Relaxed structures from a DFT study of the reaction Si-H + HF → Si-F + H2 of one molecule with one Si-H bond in hydrogenated amorphous silicon carbonitride (SiCN:H) with 39% H (modelled as Si36N22C28H54)

They can include metastable forms, forms that only their symmetry keeps from distorting, and reference structures, such as a clean host or a free molecule. Many lattices were held, and may come from another functional. Learned potentials proposed many of the starting structures, and made any amorphous part.

A cell of the film after the reaction, with the volatile product taken out (28 C, 1 F, 53 H, 22 N and 36 Si atoms), relaxed in r2SCAN+rVV10:
140
Lattice="11.2505 -0.0813 -0.3651 -0.0861 11.3931 0.3412 -0.3669 0.3356 11.7494" pbc="T T T"
Si 6.997 0.335 -0.074
H 9.163 2.752 0.06
C 9.441 3.815 0.074
Si 10.923 7.973 0.13
H 3.508 0.745 0.24
H 5.984 1.357 0.308
H 0.116 5.819 0.306
Si 3.967 6.26 0.348
Si 2.481 8.615 0.356
Si 5.382 8.936 0.381
H 9.217 9.534 0.455
N 9.427 8.573 0.698
Si 8.109 7.446 0.936
N 0.949 9.206 0.869
N 2.574 7.036 1.036
H 9.532 4.127 1.115
N -0.059 6.416 1.115
N 3.868 9.36 1.168
H 5.992 5.118 1.287
C 6.57 8.285 1.649
C 5.133 5.643 1.723
H 8.814 11.098 1.704
C 7.736 11.243 1.844
H 9.613 6.149 2.052
Si 1.309 6.636 2.149
H 7.73 0.711 2.179
H 4.553 4.894 2.282
N 8.682 6.504 2.29
Si 0.886 9.493 2.561
H 9.285 9.286 2.804
Si 7.063 9.741 2.762
H -0.107 10.56 2.788
Si 5.699 7.042 2.857
Si 3.904 9.264 2.943
H 10.966 4.529 3.01
N 0.503 7.903 3.121
H 1.969 1.065 3.276
N 2.098 5.627 3.275
H 5.242 11.31 3.343
H 4.142 2.913 3.383
N 2.362 9.876 3.396
C 5.397 10.239 3.547
H 9.651 0.991 3.568
H 9.353 4.13 3.584
N 4.176 7.619 3.598
H 1.744 4.756 3.665
C 8.594 9.16 3.657
C 10.416 4.13 3.864
Si 8.547 7.295 3.861
H 10.714 3.088 3.999
N 6.866 6.922 4.165
C 1.827 0.854 4.341
H 5.271 1.981 4.398
C 4.413 2.667 4.418
Si 3.031 6.562 4.439
C 9.308 0.58 4.523
H 8.247 0.835 4.643
H 0.826 1.218 4.598
H 6.042 4.84 4.591
H 5.43 10.133 4.639
Si 0.285 7.933 4.834
Si 1.762 10.447 4.936
Si 9.487 10.12 4.954
H 6.479 6.909 5.103
C 9.989 6.918 5.122
H 9.852 1.091 5.328
Si 2.961 1.929 5.298
Si 4.949 4.213 5.344
C 0.051 9.766 5.329
Si 10.492 5.138 5.433
N 1.878 7.444 5.405
N 1.886 3.239 5.544
N 3.624 5.364 5.569
H 0.963 2.897 5.801
H 8.254 4.472 6.129
Si 2.292 4.593 6.491
C 9.252 4.417 6.589
H 7.875 9.221 6.574
C 8.957 9.432 6.621
C 2.391 9.958 6.625
N 0.728 5.23 6.719
F 5.038 10.647 6.66
H 6.38 2.901 6.78
H 9.476 3.355 6.776
N 3.515 1.32 6.87
Si 9.859 7.783 6.851
C 5.558 3.602 7.012
Si 2.086 8.055 7.001
H 6.758 5.982 7.07
Si 0.586 9.951 7.151
Si 3.642 10.982 7.437
H 0.65 5.922 7.469
H 8.888 0.522 7.58
H 4.229 7.428 7.638
C 0.395 8.186 7.813
Si 4.191 2.65 7.86
H 6.289 8.378 7.95
C 2.998 4.109 8.145
Si 6.327 4.953 8.073
Si 9.276 10.512 8.107
N 8.995 6.975 8.161
C 3.292 7.396 8.213
Si 9.22 5.231 8.258
H 6.405 11.164 8.501
H 2.115 3.767 8.71
C -0.102 10.637 8.75
N 6.004 8.56 8.912
H 6.007 1.735 9.047
H 10.509 4.943 8.964
H 7.961 3.378 9.11
C 7.79 4.465 9.13
Si 3.572 5.66 9.077
N 3.779 10.429 9.06
N 5.308 5.785 9.2
H 0.222 11.593 9.173
C 4.949 1.825 9.325
Si 0.422 8.923 9.53
Si 6.596 10.105 9.511
Si 3.485 8.716 9.567
C 8.405 9.739 9.561
Si 8.833 7.884 9.68
Si 5.902 7.215 10.024
H 4.915 2.527 10.169
N 10.504 8.089 10.191
Si 4.209 11.586 10.3
N 1.947 8.906 10.374
H 8.93 10.218 10.393
H 2.44 1.662 10.47
H 7.607 1.331 10.757
C 2.964 5.363 10.833
Si 7.703 5.035 10.906
H 1.867 5.344 10.882
C 7.606 6.95 10.899
C 2.835 0.774 10.984
H 3.303 4.335 11.03
C 4.49 7.904 11.005
C 5.688 10.682 11.09
H 10.052 4.231 11.339
H 1.923 11.461 11.426
H 6.453 4.53 11.536

A cell of the film with the gas or its products, at a minimum along the reaction's path (28 C, 1 F, 55 H, 22 N and 36 Si atoms), relaxed in r2SCAN+rVV10:
142
Lattice="11.5693 0.2679 -0.4327 0.2692 11.4984 0.0281 -0.4302 0.0328 11.6362" pbc="T T T"
C 7.88 11.086 0.08
Si 8.823 1.002 0.281
H 8.285 3.422 0.257
H 10.766 6.061 0.322
C 5.38 6.906 0.289
N 4.968 2.998 0.359
H 0.418 3.463 0.519
F 9.912 6.461 0.464
H 0.56 5.346 0.62
C 0.192 2.425 0.743
H 11.412 8.478 0.696
H 3.569 9.75 0.67
Si 3.427 3.686 0.919
C 8.024 2.611 0.957
H 4.789 10.831 1.046
H 11.027 2.729 1.112
Si 3.687 6.801 1.051
H 6.16 6.826 1.053
C 0.734 8.849 1.099
C 5.057 0.266 1.206
Si 1.773 1.517 1.158
Si 0.356 10.681 1.164
C 10.177 0.307 1.521
Si 6.285 3.094 1.524
Si 6.986 11.035 1.781
N 1.793 11.429 1.812
H 10.719 1.202 1.859
H 8.588 2.859 1.875
H 6.433 4.526 1.903
C 3.365 5.207 1.931
C 2.91 2.415 2.24
H 4.068 8.924 2.279
H 11.547 6.891 2.442
H 4.282 5.056 2.53
C 3.472 8.022 2.464
Si 4.32 1.255 2.574
Si 1.658 8.44 2.682
N 6.283 9.786 2.817
N 7.795 0.371 2.931
N 5.727 2.221 2.944
H 6.87 8.99 3.073
Si 9.69 11.266 3.193
H 9.641 9.779 3.262
Si 2.121 5.473 3.405
C 0.919 6.89 3.367
Si 2.123 11.322 3.492
H 5.637 6.743 3.634
N 1.467 9.768 3.792
Si 2.091 2.647 3.879
N 1.144 4.098 3.881
C 3.927 11.576 3.907
Si 6.88 1.433 3.965
Si 4.305 7.308 4.012
N 1.044 1.251 4.108
H 7.35 3.608 4.219
Si 5.35 10.368 4.214
H 0.681 7.026 4.432
N 7.732 2.755 4.627
N 3.346 5.9 4.622
H 10.771 5.708 4.656
H 1.172 9.486 4.713
N 10.545 11.713 4.762
Si 11.38 1.568 4.871
N 10.505 3.072 4.888
H 5.455 4.395 4.952
C 5.918 0.369 5.136
C 4.753 8.789 5.143
Si -0.015 4.202 5.219
H 9.545 8.629 5.225
Si 4.169 1.05 5.438
C 3.232 2.759 5.414
Si 4.071 4.518 5.475
H 8.585 5.577 5.525
H 3.874 9.085 5.735
Si 8.963 3.116 5.764
H 5.517 8.45 5.86
H 8.349 9.752 5.892
H 6.52 0.209 6.038
C 9.339 9.309 6.058
H 1.539 10.12 6.205
Si 10.664 10.615 6.201
H 0.801 8.499 6.29
C 8.674 4.862 6.351
N 0.945 4.197 6.666
C 0.8 9.504 6.738
N 0.743 1.429 6.772
Si 1.91 2.76 6.848
H 1.512 5.04 6.784
N 3.82 0.269 6.926
H 7.737 4.892 6.92
H 9.478 5.207 7.011
H 9.295 8.711 6.975
H 4.521 10.844 6.985
N 8.535 2.083 7.15
N 4.074 4.921 7.156
H 7.575 2.428 7.295
H 4.208 5.892 7.42
H 5.505 2.875 7.939
H 7.199 10.981 7.933
C 10.639 11.484 7.891
Si 0.338 0.82 8.325
H 2.894 8.627 8.284
Si 8.816 0.908 8.393
Si 4.329 3.705 8.358
Si 1.675 9.486 8.386
Si 3.304 0.759 8.476
C 2.823 2.596 8.459
H 0.583 6.001 8.709
N 7.761 11.318 8.711
H 11.126 4.971 8.904
C 2.059 11.246 8.87
H 9.274 8.606 9.151
H 5.585 1.092 9.3
H 10.799 6.674 9.332
Si 10.912 10.333 9.416
N 0.194 2.15 9.504
H 4.665 4.372 9.631
C 0.016 5.667 9.582
N 0.627 8.865 9.654
C 4.677 0.683 9.751
H 6.663 9.266 9.836
Si 1.792 2.67 10.026
C 9.412 9.349 9.953
H 5.174 11.123 9.98
H 8.527 2.646 10.06
Si 7.784 10.216 10.093
C 9.003 1.657 10.15
Si 10.803 1.812 10.416
H 3.583 9.439 10.616
Si 1.916 11.248 10.7
H 9.658 8.768 10.848
N 2.015 4.054 11.09
Si 1.088 5.513 11.078
C 0.055 11.27 11.066
C 2.32 1.361 11.235
H 5.1 6.13 11.201
Si 1.371 8.506 11.218
H 6.625 11.672 11.241
C 2.764 9.708 11.294
Si 4.158 1.38 11.412
N 2.013 6.915 11.423
H 5.09 7.891 11.403

A cell of the film with the gas or its products, at a minimum along the reaction's path (28 C, 1 F, 55 H, 22 N and 36 Si atoms), relaxed in r2SCAN+rVV10:
142
Lattice="11.5693 0.2679 -0.4327 0.2692 11.4984 0.0281 -0.4302 0.0328 11.6362" pbc="T T T"
C 7.887 11.082 0.06
H 8.289 3.414 0.228
Si 8.829 1 0.26
N 4.969 3.014 0.34
C 5.412 6.918 0.3
H 0.405 3.468 0.515
F 0.383 5.48 0.475
C 0.196 2.427 0.73
H 11.449 8.466 0.664
H 3.58 9.774 0.66
C 8.024 2.608 0.932
Si 3.424 3.701 0.9
Si 3.706 6.809 1.037
H 4.801 10.845 1.023
Si 1.777 1.527 1.143
H 11.03 2.721 1.1
H 6.177 6.831 1.079
C 0.756 8.857 1.077
Si 0.368 10.686 1.145
C 5.067 0.28 1.186
C 10.183 0.305 1.501
Si 6.289 3.1 1.502
H 10.723 1.201 1.838
H 8.591 2.858 1.847
Si 6.993 11.044 1.763
N 1.803 11.436 1.794
H 6.447 4.531 1.882
C 3.377 5.217 1.917
H 9.653 5.331 2.069
H 8.954 5.579 2.148
C 2.916 2.426 2.221
H 4.081 8.934 2.263
H 11.582 6.884 2.372
C 3.486 8.032 2.447
H 4.292 5.06 2.517
Si 4.325 1.265 2.555
Si 1.672 8.446 2.663
N 6.289 9.795 2.8
N 7.803 0.379 2.912
N 5.733 2.231 2.925
H 6.881 9.006 3.063
H 9.641 9.784 3.249
Si 9.697 11.271 3.176
C 0.925 6.897 3.339
Si 2.126 5.483 3.382
Si 2.132 11.33 3.474
H 5.646 6.751 3.627
N 1.478 9.774 3.774
Si 6.887 1.441 3.945
Si 2.098 2.656 3.86
N 1.151 4.106 3.859
C 3.934 11.587 3.889
Si 4.311 7.316 3.998
N 1.053 1.259 4.09
H 7.364 3.616 4.196
Si 5.356 10.379 4.198
H 0.652 7.029 4.395
N 7.739 2.763 4.609
H 10.777 5.714 4.638
N 3.35 5.91 4.604
H 1.182 9.492 4.695
N 10.555 11.716 4.743
Si 11.388 1.574 4.852
N 10.511 3.076 4.865
H 5.46 4.406 4.937
C 5.925 0.379 5.117
C 4.759 8.8 5.127
Si -0.01 4.207 5.194
H 9.567 8.629 5.21
Si 4.177 1.062 5.42
C 3.24 2.769 5.395
Si 4.074 4.529 5.457
H 8.6 5.58 5.504
Si 8.971 3.12 5.744
H 3.879 9.099 5.718
H 5.522 8.463 5.846
H 8.367 9.747 5.879
H 6.529 0.22 6.019
C 9.359 9.308 6.043
H 1.555 10.131 6.186
Si 10.679 10.62 6.183
C 8.679 4.866 6.331
H 0.821 8.508 6.275
N 0.949 4.195 6.638
C 0.818 9.514 6.721
N 0.75 1.435 6.754
Si 1.918 2.767 6.827
H 1.502 5.044 6.771
N 3.832 0.286 6.911
H 7.734 4.896 6.887
H 9.474 5.213 7.001
H 9.32 8.71 6.959
H 4.535 10.862 6.974
N 8.542 2.083 7.128
N 4.075 4.938 7.136
H 7.58 2.423 7.27
H 4.187 5.912 7.397
H 5.513 2.909 7.947
H 7.211 10.978 7.913
C 10.651 11.49 7.873
Si 0.347 0.831 8.309
Si 4.325 3.731 8.348
H 2.915 8.645 8.268
Si 8.827 0.91 8.374
C 2.826 2.613 8.444
Si 1.692 9.501 8.369
Si 3.313 0.778 8.46
H 0.857 6.155 8.599
N 7.773 11.315 8.69
C 2.071 11.261 8.854
H -0.157 4.766 9.029
H 10.952 6.684 9.089
H 9.299 8.603 9.139
H 5.595 1.111 9.284
C 0.223 5.729 9.381
Si 10.93 10.342 9.398
N 0.198 2.16 9.487
H 4.643 4.411 9.62
N 0.649 8.879 9.639
C 4.687 0.701 9.734
H 6.682 9.259 9.814
C 9.429 9.352 9.936
H 8.531 2.645 10.04
Si 1.792 2.688 10.012
H 5.183 11.141 9.96
C 9.01 1.657 10.131
Si 7.797 10.217 10.073
Si 10.81 1.822 10.402
H 3.608 9.466 10.608
Si 1.927 11.264 10.683
H 9.692 8.785 10.835
Si 1.129 5.558 10.974
C 0.065 11.279 11.048
N 2.006 4.075 11.077
C 2.326 1.379 11.218
H 5.143 6.15 11.206
Si 1.4 8.521 11.201
H 6.63 11.664 11.22
C 2.784 9.733 11.28
Si 4.164 1.396 11.394
N 2.056 6.933 11.393
H 5.127 7.91 11.428

A cell of the film after the reaction, with the volatile product taken out (28 C, 1 F, 53 H, 22 N and 36 Si atoms), relaxed in r2SCAN+rVV10:
140
Lattice="11.5693 0.2679 -0.4327 0.2692 11.4984 0.0281 -0.4302 0.0328 11.6362" pbc="T T T"
C 7.888 11.086 0.061
H 8.289 3.418 0.228
Si 8.831 1.003 0.261
N 4.971 3.015 0.341
C 5.409 6.919 0.297
H 0.406 3.469 0.517
F 0.381 5.479 0.47
C 0.198 2.427 0.73
H 11.448 8.467 0.662
H 3.58 9.774 0.66
C 8.028 2.614 0.934
Si 3.424 3.701 0.9
Si 3.705 6.809 1.036
H 4.801 10.846 1.022
Si 1.778 1.526 1.143
H 11.033 2.721 1.1
H 6.175 6.834 1.075
C 0.755 8.857 1.076
Si 0.368 10.686 1.145
C 5.068 0.281 1.186
C 10.184 0.306 1.502
Si 6.29 3.103 1.504
H 10.724 1.201 1.84
H 8.594 2.864 1.85
Si 6.993 11.045 1.763
N 1.804 11.436 1.794
H 6.45 4.533 1.885
C 3.377 5.217 1.917
C 2.917 2.425 2.222
H 4.078 8.934 2.263
H 11.581 6.876 2.368
C 3.484 8.031 2.447
H 4.292 5.061 2.517
Si 4.326 1.266 2.555
Si 1.67 8.445 2.663
N 6.289 9.796 2.799
N 7.803 0.38 2.912
N 5.734 2.232 2.926
H 6.879 9.005 3.061
H 9.64 9.783 3.248
Si 9.697 11.27 3.176
C 0.922 6.894 3.336
Si 2.125 5.481 3.381
Si 2.132 11.329 3.474
H 5.645 6.751 3.626
N 1.478 9.773 3.773
Si 6.887 1.441 3.946
Si 2.099 2.655 3.86
N 1.152 4.104 3.859
C 3.934 11.586 3.889
Si 4.31 7.316 3.998
N 1.053 1.257 4.09
H 7.355 3.617 4.204
Si 5.356 10.379 4.197
H 0.649 7.026 4.392
N 7.738 2.763 4.611
H 10.773 5.708 4.631
N 3.348 5.91 4.604
H 1.182 9.491 4.695
N 10.556 11.714 4.743
Si 11.388 1.572 4.852
N 10.51 3.073 4.865
H 5.459 4.408 4.938
C 5.925 0.378 5.118
C 4.758 8.8 5.126
Si -0.01 4.204 5.191
H 9.568 8.627 5.21
Si 4.177 1.062 5.42
C 3.24 2.768 5.396
Si 4.073 4.53 5.457
H 8.597 5.58 5.508
Si 8.971 3.119 5.745
H 3.88 9.098 5.717
H 5.522 8.462 5.845
H 8.367 9.745 5.88
H 6.529 0.219 6.019
C 9.359 9.307 6.044
H 1.555 10.13 6.186
Si 10.68 10.619 6.184
C 8.679 4.865 6.333
H 0.822 8.507 6.276
N 0.948 4.195 6.637
C 0.818 9.513 6.721
N 0.751 1.434 6.754
Si 1.917 2.767 6.827
H 1.502 5.044 6.769
N 3.832 0.286 6.912
H 7.736 4.893 6.892
H 9.476 5.212 7.002
H 9.321 8.709 6.96
H 4.535 10.862 6.975
N 8.543 2.083 7.128
N 4.074 4.939 7.136
H 7.58 2.421 7.27
H 4.19 5.913 7.396
H 5.512 2.909 7.946
H 7.212 10.979 7.914
C 10.651 11.489 7.873
Si 0.347 0.831 8.309
Si 4.325 3.732 8.347
H 2.915 8.644 8.27
Si 8.828 0.91 8.375
C 2.826 2.613 8.443
Si 1.693 9.501 8.369
Si 3.313 0.778 8.46
H 0.859 6.154 8.597
N 7.773 11.316 8.691
C 2.072 11.261 8.854
H -0.156 4.764 9.026
H 10.953 6.683 9.085
H 9.298 8.605 9.14
H 5.595 1.113 9.284
C 0.224 5.728 9.379
Si 10.93 10.343 9.399
N 0.199 2.16 9.487
H 4.643 4.411 9.619
N 0.648 8.879 9.639
C 4.688 0.703 9.734
H 6.682 9.261 9.817
C 9.429 9.353 9.937
H 8.532 2.646 10.04
Si 1.793 2.688 10.012
H 5.184 11.142 9.96
C 9.01 1.659 10.132
Si 7.797 10.219 10.075
Si 10.811 1.822 10.402
H 3.608 9.466 10.607
Si 1.928 11.265 10.684
H 9.692 8.786 10.836
Si 1.128 5.557 10.973
C 0.065 11.28 11.048
N 2.007 4.075 11.076
C 2.327 1.379 11.218
H 5.14 6.15 11.203
Si 1.4 8.522 11.2
H 6.632 11.668 11.22
C 2.784 9.733 11.28
Si 4.165 1.397 11.395
N 2.054 6.932 11.393
H 5.123 7.91 11.423

A cell of the film after the reaction, with the volatile product taken out (28 C, 1 F, 53 H, 22 N and 36 Si atoms), relaxed in r2SCAN+rVV10:
140
Lattice="11.5693 0.2679 -0.4327 0.2692 11.4984 0.0281 -0.4302 0.0328 11.6362" pbc="T T T"
C 7.88 11.095 0.064
H 8.29 3.43 0.237
Si 8.823 1.012 0.264
N 4.962 3.022 0.342
C 5.394 6.923 0.292
F 0.348 5.482 0.429
H 0.4 3.475 0.519
C 0.191 2.434 0.732
H 11.437 8.475 0.663
H 3.573 9.779 0.66
C 8.022 2.623 0.939
Si 3.415 3.707 0.901
Si 3.692 6.814 1.037
H 4.794 10.852 1.024
Si 1.77 1.532 1.145
H 11.025 2.728 1.102
H 6.164 6.841 1.066
C 0.745 8.866 1.079
Si 0.359 10.694 1.147
C 5.06 0.287 1.188
C 10.176 0.314 1.505
Si 6.281 3.111 1.506
H 10.717 1.209 1.844
Si 6.985 11.052 1.765
N 1.796 11.441 1.796
H 8.584 2.868 1.859
H 6.438 4.542 1.886
C 3.366 5.223 1.917
C 2.909 2.431 2.223
H 4.068 8.94 2.264
H 11.573 6.879 2.358
C 3.474 8.037 2.448
H 4.281 5.067 2.517
Si 4.318 1.272 2.557
Si 1.659 8.451 2.663
N 6.281 9.802 2.8
N 7.795 0.387 2.914
N 5.725 2.238 2.927
H 6.871 9.01 3.061
H 9.631 9.789 3.249
Si 9.689 11.277 3.179
C 0.911 6.898 3.331
Si 2.115 5.486 3.381
Si 2.124 11.334 3.476
H 5.634 6.756 3.625
N 1.469 9.778 3.776
Si 6.879 1.448 3.947
Si 2.09 2.66 3.861
N 1.143 4.109 3.858
C 3.926 11.591 3.891
Si 4.3 7.322 3.998
N 1.045 1.262 4.092
H 7.326 3.624 4.226
Si 5.348 10.384 4.198
H 0.63 7.027 4.386
N 7.727 2.77 4.614
H 10.763 5.713 4.631
N 3.337 5.916 4.604
H 1.177 9.495 4.698
N 10.547 11.72 4.746
Si 11.38 1.577 4.854
N 10.501 3.078 4.865
H 5.45 4.416 4.937
C 5.917 0.384 5.119
C 4.75 8.805 5.127
Si -0.02 4.208 5.19
H 9.563 8.631 5.216
Si 4.169 1.067 5.422
C 3.232 2.774 5.397
Si 4.064 4.536 5.458
H 8.585 5.588 5.509
Si 8.963 3.127 5.746
H 3.873 9.104 5.72
H 5.515 8.466 5.844
H 8.36 9.749 5.879
H 6.521 0.225 6.02
C 9.352 9.312 6.046
H 1.547 10.138 6.189
Si 10.671 10.625 6.187
C 8.673 4.873 6.334
H 0.815 8.515 6.277
N 0.94 4.199 6.633
C 0.81 9.52 6.723
N 0.742 1.439 6.755
Si 1.909 2.772 6.827
H 1.495 5.048 6.763
N 3.825 0.293 6.914
H 7.733 4.9 6.899
H 9.473 5.22 6.998
H 9.311 8.716 6.965
H 4.533 10.87 6.979
N 8.536 2.092 7.132
N 4.065 4.945 7.136
H 7.573 2.43 7.273
H 4.183 5.919 7.396
H 5.504 2.916 7.947
H 7.206 10.986 7.915
C 10.643 11.496 7.875
Si 0.339 0.837 8.311
Si 4.316 3.738 8.348
H 2.905 8.649 8.273
Si 8.82 0.918 8.378
C 2.817 2.62 8.444
Si 1.684 9.507 8.372
Si 3.305 0.785 8.462
H 0.899 6.166 8.58
N 7.765 11.325 8.694
C 2.063 11.268 8.856
H -0.131 4.781 8.985
H 10.978 6.701 9.042
H 9.289 8.612 9.142
H 5.587 1.12 9.285
C 0.248 5.741 9.348
Si 10.921 10.35 9.401
N 0.19 2.167 9.488
H 4.634 4.418 9.619
N 0.639 8.887 9.642
C 4.68 0.71 9.736
H 6.673 9.271 9.82
C 9.42 9.361 9.939
Si 1.785 2.694 10.013
H 8.524 2.655 10.043
H 5.177 11.149 9.962
C 9.002 1.667 10.134
Si 7.789 10.228 10.077
Si 10.803 1.83 10.404
H 3.597 9.47 10.607
Si 1.919 11.271 10.686
H 9.682 8.793 10.838
Si 1.12 5.564 10.959
C 0.057 11.287 11.05
N 1.998 4.082 11.076
C 2.319 1.385 11.22
H 5.122 6.152 11.2
Si 1.389 8.528 11.203
H 6.624 11.678 11.223
C 2.775 9.738 11.281
Si 4.157 1.404 11.396
N 2.039 6.938 11.398
H 5.105 7.913 11.415

A cell of the film with the gas or its products, at a minimum along the reaction's path (28 C, 1 F, 55 H, 22 N and 36 Si atoms), relaxed in r2SCAN+rVV10:
142
Lattice="11.5693 0.2679 -0.4327 0.2692 11.4984 0.0281 -0.4302 0.0328 11.6362" pbc="T T T"
C 7.871 11.083 0.089
Si 8.814 1 0.289
H 8.273 3.415 0.261
C 5.37 6.908 0.291
N 4.961 2.996 0.368
H 0.385 3.469 0.557
H 11.416 8.466 0.698
H 3.565 9.741 0.667
C 0.178 2.421 0.759
H 0.6 5.354 0.788
Si 3.418 3.683 0.929
C 8.015 2.609 0.967
Si 3.672 6.8 1.045
H 11.014 2.704 1.129
H 6.14 6.837 1.067
C 0.731 8.848 1.1
H 4.78 10.828 1.054
C 5.048 0.263 1.213
Si 1.764 1.517 1.165
Si 0.347 10.678 1.168
C 10.166 0.302 1.527
Si 6.275 3.091 1.533
Si 6.976 11.035 1.79
N 1.782 11.427 1.819
H 10.71 1.194 1.866
H 8.581 2.857 1.884
H 6.429 4.522 1.914
C 3.368 5.206 1.939
C 2.905 2.41 2.248
H 4.061 8.922 2.281
H 11.551 6.881 2.444
H 4.288 5.069 2.534
C 3.468 8.017 2.466
Si 4.311 1.251 2.581
Si 1.655 8.438 2.683
N 6.276 9.786 2.831
N 7.785 0.372 2.939
N 5.717 2.22 2.953
H 6.875 9.005 3.102
Si 9.681 11.268 3.201
H 9.63 9.78 3.268
Si 2.12 5.473 3.402
C 0.915 6.888 3.377
Si 2.119 11.317 3.496
H 5.633 6.744 3.646
N 1.469 9.762 3.799
Si 2.091 2.639 3.884
N 1.139 4.092 3.873
C 3.919 11.576 3.917
Si 6.87 1.432 3.973
Si 4.298 7.308 4.017
N 1.042 1.247 4.117
H 7.315 3.612 4.248
Si 5.34 10.37 4.228
H 0.681 7.035 4.442
N 7.721 2.759 4.632
H 10.741 5.663 4.622
N 3.339 5.899 4.626
H 1.256 9.465 4.739
N 10.529 11.722 4.763
Si 11.374 1.559 4.875
N 10.493 3.064 4.88
H 5.448 4.396 4.97
C 5.907 0.374 5.149
Si -0.009 4.164 5.2
H 9.399 8.709 5.24
C 4.742 8.788 5.151
Si 4.157 1.055 5.447
C 3.221 2.765 5.423
Si 4.061 4.523 5.485
H 8.608 5.588 5.558
H 3.861 9.082 5.743
Si 8.953 3.107 5.767
H 10.834 6.484 5.949
H 5.505 8.448 5.87
H 8.295 9.947 5.864
H 6.503 0.219 6.055
C 9.232 9.41 6.062
H 0.827 8.585 6.243
H 1.49 10.253 6.226
Si 10.637 10.628 6.21
C 8.666 4.851 6.369
F 11.151 7.182 6.498
N 0.927 4.206 6.657
C 0.79 9.566 6.726
N 0.726 1.442 6.782
H 1.482 5.059 6.769
N 3.803 0.281 6.935
Si 1.898 2.768 6.858
H 7.705 4.879 6.897
H 9.115 8.828 6.98
H 4.486 10.847 6.995
N 8.52 2.076 7.149
H 9.436 5.169 7.083
N 4.057 4.933 7.162
H 7.549 2.399 7.272
H 4.123 5.91 7.427
H 7.207 10.968 7.938
C 10.627 11.496 7.902
H 5.489 2.904 7.964
Si 0.327 0.829 8.338
H 2.88 8.642 8.263
Si 8.807 0.912 8.405
Si 4.306 3.727 8.375
Si 1.659 9.496 8.374
Si 3.288 0.771 8.486
C 2.805 2.61 8.472
N 7.75 11.321 8.721
H 0.399 5.477 8.795
C 2.048 11.254 8.878
H 9.278 8.601 9.158
H 5.574 1.104 9.306
H 10.907 6.794 9.298
H 10.732 5.019 9.384
Si 10.906 10.338 9.418
N 0.182 2.156 9.517
H 4.63 4.4 9.648
N 0.619 8.872 9.649
C 4.667 0.692 9.756
C -0.119 5.577 9.753
H 6.657 9.264 9.843
Si 1.776 2.683 10.046
C 9.405 9.349 9.957
H 5.164 11.131 9.977
H 8.514 2.65 10.073
Si 7.776 10.218 10.1
C 8.991 1.662 10.161
Si 10.794 1.816 10.427
H 3.573 9.442 10.609
Si 1.907 11.247 10.706
H 9.669 8.783 10.856
N 1.995 4.05 11.122
C 0.044 11.271 11.073
C 2.31 1.359 11.243
Si 1.025 5.494 11.197
H 5.098 6.128 11.209
Si 1.366 8.497 11.209
H 6.614 11.664 11.249
C 2.756 9.705 11.292
Si 4.147 1.38 11.42
N 1.998 6.907 11.421
H 5.078 7.891 11.402
